Relaxed structures from a DFT study of an ordered monolayer of the carboxylic acid C9H18O2 (R-COOH → RCOO* + ½ H2, R = octyl) on bare Mo(110)

They can include metastable forms, forms that only their symmetry keeps from distorting, and reference structures, such as a clean host or a free molecule. Many lattices were held, and may come from another functional. Learned potentials proposed many of the starting structures, and made any amorphous part.

A slab (9 C, 17 H, 12 Mo and 2 O atoms), relaxed in rev-vdW-DF2 with the first 6 atoms held:
40
Lattice="0.9076 5.1342 0 -3.6304 2.5671 0 0 0 36" pbc="T T F"
Mo -1.815 1.284 1
Mo -2.723 3.851 1
Mo 0 3.851 1
Mo 0 0 3.223
Mo -0.908 2.567 3.223
Mo -1.815 5.134 3.223
Mo -1.801 1.293 5.435
Mo -0.013 3.845 5.436
Mo -2.723 3.851 5.474
Mo -2.711 7.684 7.543
Mo -1.881 5.151 7.588
Mo -0.926 2.534 7.802
O -0.349 1.103 9.334
O -1.661 3.95 9.339
C -2.897 4.484 9.623
H -1.806 6.906 10.806
H -0.356 3.11 10.999
C -3.032 5.128 10.982
H -0.934 5.49 11.4
C -1.899 6.025 11.468
H -3.151 4.279 11.688
C -2.166 6.461 12.912
H -1.8 3.085 12.961
H 0.51 4.456 12.952
H -1.014 1.605 13.513
H -2.332 5.558 13.533
C -1.968 2.164 13.553
C -2.276 2.536 15.004
H -3.238 3.084 15.046
H -1.036 4.31 15.096
H -0.221 2.835 15.617
H -1.53 6.745 15.589
C -1.186 3.375 15.671
C -1.492 3.721 17.13
H -2.458 4.257 17.18
H -0.238 5.506 17.231
H -1.635 2.788 17.705
H 0.563 4.028 17.801
C -0.399 4.566 17.785
H -0.655 4.828 18.824

A slab (9 C, 17 H, 12 Mo and 2 O atoms), relaxed in rev-vdW-DF2 with the first 6 atoms held:
40
Lattice="0.9076 5.1342 0 -3.6304 2.5671 0 0 0 36" pbc="T T F"
Mo -1.815 1.284 1
Mo -2.723 3.851 1
Mo 0 3.851 1
Mo 0 0 3.223
Mo -0.908 2.567 3.223
Mo -1.815 5.134 3.223
Mo -2.716 3.869 5.435
Mo -0.908 6.404 5.438
Mo -0.002 3.848 5.476
Mo -0.919 2.577 7.556
Mo -2.688 7.651 7.57
Mo -1.844 5.103 7.803
O -0.238 4.908 9.346
O 0.269 2.637 9.377
C 0.684 3.931 9.615
H -1.945 1.716 10.541
C -2.08 6.685 10.854
H 0.131 1.055 11.224
H -2.08 5.718 11.389
C -3.397 2.685 11.796
H 0.152 5.043 12.247
H -1.369 3.086 12.405
C -2.341 2.859 12.889
H -2.191 1.896 13.417
H -2.811 4.914 13.4
C -2.658 3.946 13.916
H 0.01 1.151 14.413
H -0.602 4.331 14.461
C -1.559 4.097 14.968
H -1.398 3.121 15.468
H -2.021 6.138 15.526
C -1.844 5.165 16.024
H 0.225 5.553 16.511
H -2.787 4.922 16.552
C -0.715 5.316 17.045
H -0.539 4.342 17.539
H -2.059 2.238 17.64
C -0.987 6.385 18.103
H -1.888 6.143 18.691
H -1.051 1.346 18.806

A slab (18 C, 34 H, 28 Mo and 4 O atoms), relaxed in rev-vdW-DF2 with the first 14 atoms held:
84
Lattice="-9.076 2.5671 0 -0.9076 -5.1342 0 0 0 36" pbc="T T F"
Mo -2.723 -3.851 1
Mo -9.076 -1.284 1
Mo -6.353 -1.284 1
Mo -3.63 -1.284 1
Mo -0.908 -1.284 1
Mo -7.261 1.283 1
Mo -4.538 1.284 1
Mo -7.261 -2.567 3.223
Mo -4.538 -2.567 3.223
Mo -1.815 -2.567 3.223
Mo -8.168 0 3.223
Mo -5.446 0 3.223
Mo -2.723 0 3.223
Mo 0 0 3.223
Mo -9.048 -1.273 5.435
Mo -6.354 -1.286 5.421
Mo -3.615 -1.272 5.444
Mo -2.732 -3.868 5.457
Mo -0.922 -1.273 5.473
Mo -7.264 1.298 5.477
Mo -4.537 1.279 5.476
Mo -0.944 -5.093 7.616
Mo -4.589 -2.575 7.605
Mo -1.817 -2.577 7.558
Mo -5.479 -0.053 7.558
Mo -8.204 -0.031 7.629
Mo -7.24 -2.567 7.698
Mo -2.788 -0.044 7.794
O -2.097 -1.42 9.342
O -5.924 1.165 9.306
O -8.837 1.258 9.284
O -4.492 -3.746 9.379
C -5.732 -3.159 9.563
C -0.951 -0.675 9.581
H -9.4 -1.078 10.459
H -4.379 -0.856 10.506
H -6.779 -1.67 10.664
H -2.763 -4.364 10.828
C -5.918 -2.344 10.83
C -1.002 0.074 10.888
C -9.724 -1.738 11.288
C -4.716 -1.538 11.307
H -8.898 -2.452 11.461
H -3.865 -2.215 11.504
H -6.233 -3.058 11.619
H -1.258 -0.667 11.672
H -1.727 -2.755 12.322
H -5.874 -0.026 12.327
H -8.36 0.499 12.275
H -3.465 0.719 12.363
C -0.912 -3.474 12.541
C -5.055 -0.732 12.564
C -8.776 -0.148 13.073
C -3.868 0.039 13.137
H -1.304 -4.131 13.341
H -5.458 -1.411 13.342
H -7.975 -0.866 13.332
H -3.05 -0.671 13.37
H -0.854 -1.161 14.034
H -7.512 2.123 14.133
H -5.927 -3.573 14.155
H -3.521 -2.84 14.209
C -9.127 0.691 14.301
C -4.21 0.843 14.39
C -7.952 1.457 14.902
C -3.923 -3.535 14.971
H -0.487 -2.535 15.075
H -3.107 -4.251 15.186
H -4.624 0.165 15.162
H -7.151 0.746 15.181
H -0.976 -4.708 15.84
H -5.069 -2.038 16.025
H -7.61 -1.423 15.99
H -2.639 -1.298 16.092
C -8.345 2.284 16.127
C -4.256 -2.755 16.243
C -8.08 -2.085 16.737
C -3.054 -2.01 16.824
H -8.792 1.616 16.887
H -4.663 -3.454 16.999
H -7.304 -2.776 17.101
H -2.247 -2.711 17.097
H -8.398 -1.458 17.586
H -3.325 -1.443 17.728

A slab (18 C, 34 H, 28 Mo and 4 O atoms), relaxed in rev-vdW-DF2 with the first 14 atoms held:
84
Lattice="-9.076 2.5671 0 -0.9076 -5.1342 0 0 0 36" pbc="T T F"
Mo -2.723 -3.851 1
Mo -9.076 -1.284 1
Mo -6.353 -1.284 1
Mo -3.63 -1.284 1
Mo -0.908 -1.284 1
Mo -7.261 1.283 1
Mo -4.538 1.284 1
Mo -7.261 -2.567 3.223
Mo -4.538 -2.567 3.223
Mo -1.815 -2.567 3.223
Mo -8.168 0 3.223
Mo -5.446 0 3.223
Mo -2.723 0 3.223
Mo 0 0 3.223
Mo -2.704 -3.836 5.431
Mo -9.07 -1.288 5.415
Mo -6.332 -1.268 5.442
Mo -3.651 -1.272 5.489
Mo -0.914 -1.265 5.475
Mo -7.256 1.273 5.466
Mo -4.543 1.268 5.472
Mo -7.296 -2.571 7.584
Mo -4.552 -2.552 7.603
Mo -1.844 -2.635 7.605
Mo -8.203 -0.049 7.553
Mo -2.763 0.053 7.641
Mo -9.977 -2.568 7.665
Mo -5.519 -0.041 7.81
O -2.458 -1.406 9.216
O -8.659 1.198 9.297
O -6.325 1.381 9.349
O -4.782 -1.321 9.414
C -7.551 1.997 9.514
C -3.568 -0.677 9.625
H -9.243 -1.346 10.363
H -5.224 -3.327 10.735
C -8.587 -2.179 10.681
H -7.593 -1.736 10.869
C -3.312 -0.083 10.996
H -2.279 0.309 10.967
C -4.253 1.007 11.491
H -5.277 0.605 11.603
H -3.304 -0.936 11.71
H -0.138 -0.751 11.695
C -9.186 -2.789 11.954
H -7.597 1.586 12.382
H -1.017 -3.472 12.475
H -5.666 -1.624 12.515
H -3.651 -3.139 12.684
C -4.683 -3.525 12.813
C -9.477 -1.684 12.97
H -8.532 -1.18 13.25
C -5.588 -2.397 13.306
H -6.614 -2.789 13.447
H -3.709 0.821 13.59
H -1.182 -0.05 13.946
C -1.126 -4.719 14.231
H -6.109 0.154 14.301
H -4.095 -1.349 14.473
C -5.12 -1.748 14.607
H -1.876 -2.738 14.661
H -8.708 2.188 14.733
C -6.044 -0.627 15.085
C -1.382 -3.568 15.205
H -7.072 -1.025 15.199
H -5.043 -2.52 15.396
H -9.488 -0.594 15.553
H -3.216 -4.326 16.054
H -7.486 -3.193 16.092
H -4.575 0.394 16.294
C -2.237 -3.95 16.411
C -5.607 0.011 16.403
H -2.87 -1.924 16.819
C -6.532 1.142 16.852
H -1.767 -4.795 16.951
H -7.561 0.775 17.007
H -5.559 -0.768 17.186
C -2.463 -2.787 17.378
H -1.487 -2.454 17.779
H -6.194 1.597 17.797
H -4.399 -3.422 18.156
C -3.402 -3.139 18.532
H -3.014 -3.992 19.113
H -3.532 -2.293 19.224

A slab (18 C, 34 H, 28 Mo and 4 O atoms), relaxed in rev-vdW-DF2 with the first 14 atoms held:
84
Lattice="0 7.7012 0 -6.3532 2.5671 0 0 0 36" pbc="T T F"
Mo -1.815 1.284 1
Mo -5.446 3.851 1
Mo -2.723 3.851 1
Mo 0 3.851 1
Mo -3.63 6.418 1
Mo -0.908 6.418 1
Mo -4.538 8.985 1
Mo 0 0 3.223
Mo -3.63 2.567 3.223
Mo -0.908 2.567 3.223
Mo -4.538 5.134 3.223
Mo -1.815 5.134 3.223
Mo -5.446 7.701 3.223
Mo -2.723 7.701 3.223
Mo -5.413 3.859 5.422
Mo -2.762 3.852 5.438
Mo -4.549 8.963 5.442
Mo -1.811 1.281 5.469
Mo -6.339 6.406 5.469
Mo -3.645 6.446 5.471
Mo -0.9 6.418 5.465
Mo -0.837 2.558 7.522
Mo -1.848 5.117 7.499
Mo -6.291 2.56 7.621
Mo -3.588 2.552 7.633
Mo -4.554 5.143 7.741
Mo -5.465 7.661 7.715
Mo -2.743 7.717 7.652
O -0.638 5.211 9.303
O -1.31 7.461 9.27
C -0.318 6.537 9.564
O -3.2 2.806 9.686
O -3.984 4.908 9.789
C -3.346 3.922 10.302
H -4.136 8.365 10.616
C -6.052 9.33 10.926
H -5.659 2.66 10.965
H -0.796 3.17 11.128
H -5.398 7.291 11.239
C -4.986 8.313 11.325
C -2.689 4.079 11.646
H -2.314 5.114 11.71
H -0.535 6.724 11.658
H -1.98 2.038 11.787
C -1.578 3.059 11.904
H -3.474 3.996 12.423
H -2.589 7.539 12.486
H -4.061 1.859 12.841
C -4.484 8.542 12.751
H -5.455 4.78 12.891
H -3.881 6.501 13.101
C -3.445 7.514 13.191
C -0.968 3.224 13.294
H -0.513 4.229 13.388
H -0.375 1.154 13.508
H -5.342 8.514 13.453
C -6.279 4.726 13.629
H -1.774 3.187 14.053
H -1.067 6.673 14.384
C -2.944 7.725 14.618
H -2.491 1.03 14.707
H -3.868 3.792 14.776
C -5.727 4.871 15.048
H -2.391 5.664 14.975
C -1.937 6.67 15.072
H -5.244 5.861 15.156
H -5.213 2.785 15.316
H -3.807 7.725 15.313
C -4.742 3.777 15.456
H -0.221 2.306 15.761
H -5.924 8.34 16.273
C -1.444 6.865 16.506
H -0.981 7.864 16.599
H -2.394 2.811 16.658
C -4.26 3.916 16.9
H -0.907 4.787 16.903
C -0.449 5.789 16.94
H -3.79 4.909 17.03
H -2.312 6.869 17.191
H -3.744 1.824 17.254
C -3.278 2.821 17.316
H -5.136 3.906 17.575
H -0.086 5.956 17.966
H -2.924 2.963 18.349

A slab (9 C, 17 H, 16 Mo and 2 O atoms), relaxed in rev-vdW-DF2 with the first 8 atoms held:
44
Lattice="-5.4456 0 0 -0.9076 -5.1342 0 0 0 36" pbc="T T F"
Mo -5.446 -3.851 1
Mo -2.723 -3.851 1
Mo -3.63 -1.284 1
Mo -0.908 -1.284 1
Mo -4.538 -2.567 3.223
Mo -1.815 -2.567 3.223
Mo -2.723 0 3.223
Mo 0 0 3.223
Mo -2.75 -3.86 5.447
Mo -5.448 -3.838 5.431
Mo -3.624 -1.297 5.481
Mo -0.895 -1.294 5.472
Mo -6.266 -5.092 7.589
Mo -3.613 -5.078 7.619
Mo -1.784 -2.581 7.63
Mo -4.538 -2.554 7.699
O -5.01 -1.224 9.339
O -1.909 -1.198 9.256
C -0.753 -1.917 9.551
H -2.415 -3.978 10.307
H -5.419 -3.427 10.825
C -0.783 -2.676 10.86
C -2.117 -3.349 11.169
H -2.906 -2.581 11.27
H -0.518 -1.959 11.665
H -2.798 -0.371 11.869
H -1.267 -4.982 12.294
C -2.056 -4.216 12.423
C -3.386 -4.9 12.742
H -4.17 -4.13 12.879
H -1.743 -3.603 13.291
H -4.06 -1.955 13.478
H -1.631 -1.415 13.855
C -2.415 -0.646 13.989
C -3.741 -1.325 14.331
H -4.529 -0.557 14.452
H -2.088 -0.033 14.852
H -5.357 -3.474 15.095
H -2.888 -2.947 15.476
C -3.675 -2.18 15.597
C -5.006 -2.851 15.935
H -5.787 -2.1 16.138
H -3.352 -1.547 16.444
H -4.924 -3.5 16.821

A slab (9 C, 17 H, 16 Mo and 2 O atoms), relaxed in rev-vdW-DF2 with the first 8 atoms held:
44
Lattice="5.4456 0 0 -1.8152 5.1342 0 0 0 36" pbc="T T F"
Mo 0.908 1.284 1
Mo 3.63 1.284 1
Mo 0 3.851 1
Mo 2.723 3.851 1
Mo 0 0 3.223
Mo 2.723 0 3.223
Mo -0.908 2.567 3.223
Mo 1.815 2.567 3.223
Mo 3.639 1.27 5.415
Mo 0.918 1.298 5.457
Mo -0.011 3.86 5.468
Mo 2.717 3.858 5.489
Mo 2.689 0.069 7.625
Mo 4.51 2.434 7.565
Mo 1.749 2.596 7.644
Mo -1.763 5.097 7.717
O -1.296 3.684 9.315
O 1.045 3.896 9.289
C -0.191 4.485 9.545
H -0.157 1.289 10.291
C 1.59 0.137 10.839
H 2.346 0.939 10.771
C 0.217 0.718 11.169
H 3.124 5.031 11.325
H 0.104 4.59 11.651
H 3.882 2.723 11.915
H 0.939 2.484 12.181
C 0.252 1.64 12.386
C 4.32 2.178 12.775
H 3.638 1.328 12.973
H 0.689 1.097 13.248
H 2.553 4.202 13.558
H -0.396 3.934 13.813
C -1.088 3.09 14.002
C 2.99 3.639 14.407
H 2.296 2.797 14.598
H -0.652 2.534 14.855
H 3.026 0.521 15.218
H 0.102 0.247 15.45
C 3.039 4.541 15.641
C 1.668 5.083 16.043
H 0.976 4.263 16.297
H 3.476 3.974 16.485
H 3.548 0.616 16.917

A slab (9 C, 17 H, 16 Mo and 2 O atoms), relaxed in rev-vdW-DF2 with the first 8 atoms held:
44
Lattice="5.4456 0 0 -1.8152 5.1342 0 0 0 36" pbc="T T F"
Mo 0.908 1.284 1
Mo 3.63 1.284 1
Mo 0 3.851 1
Mo 2.723 3.851 1
Mo 0 0 3.223
Mo 2.723 0 3.223
Mo -0.908 2.567 3.223
Mo 1.815 2.567 3.223
Mo 3.618 1.291 5.406
Mo 0.917 1.287 5.491
Mo 0.018 3.828 5.473
Mo 2.749 3.847 5.485
Mo 5.387 0.039 7.559
Mo 0.919 5.039 7.641
Mo 1.903 2.468 7.682
Mo 4.499 2.475 7.717
O -0.588 4.267 9.076
O 0.619 2.373 9.358
C 0.705 3.756 9.485
H 2.315 4.556 10.627
H 1.888 0.933 10.674
C 1.27 4.255 10.811
C 2.304 0.275 11.453
H 1.306 3.39 11.501
H -1.29 4.225 11.837
H 3.007 0.897 12.033
H -0.192 1.44 12.156
C -0.626 4.924 12.381
C 0.366 0.936 12.969
H -0.176 4.333 13.204
H 1.054 1.701 13.381
H 2.354 4.845 13.675
H 3.469 2.151 13.832
C 4.847 0.494 14.07
C 4.018 1.642 14.648
H 5.419 0.01 14.884
H -0.748 2.406 15.073
H 2.352 0.428 15.297
H 1.639 2.866 15.479
C 3.024 1.197 15.722
C 2.197 2.354 16.281
H 3.573 0.699 16.543
H 2.845 3.108 16.76
H 1.468 2.011 17.032
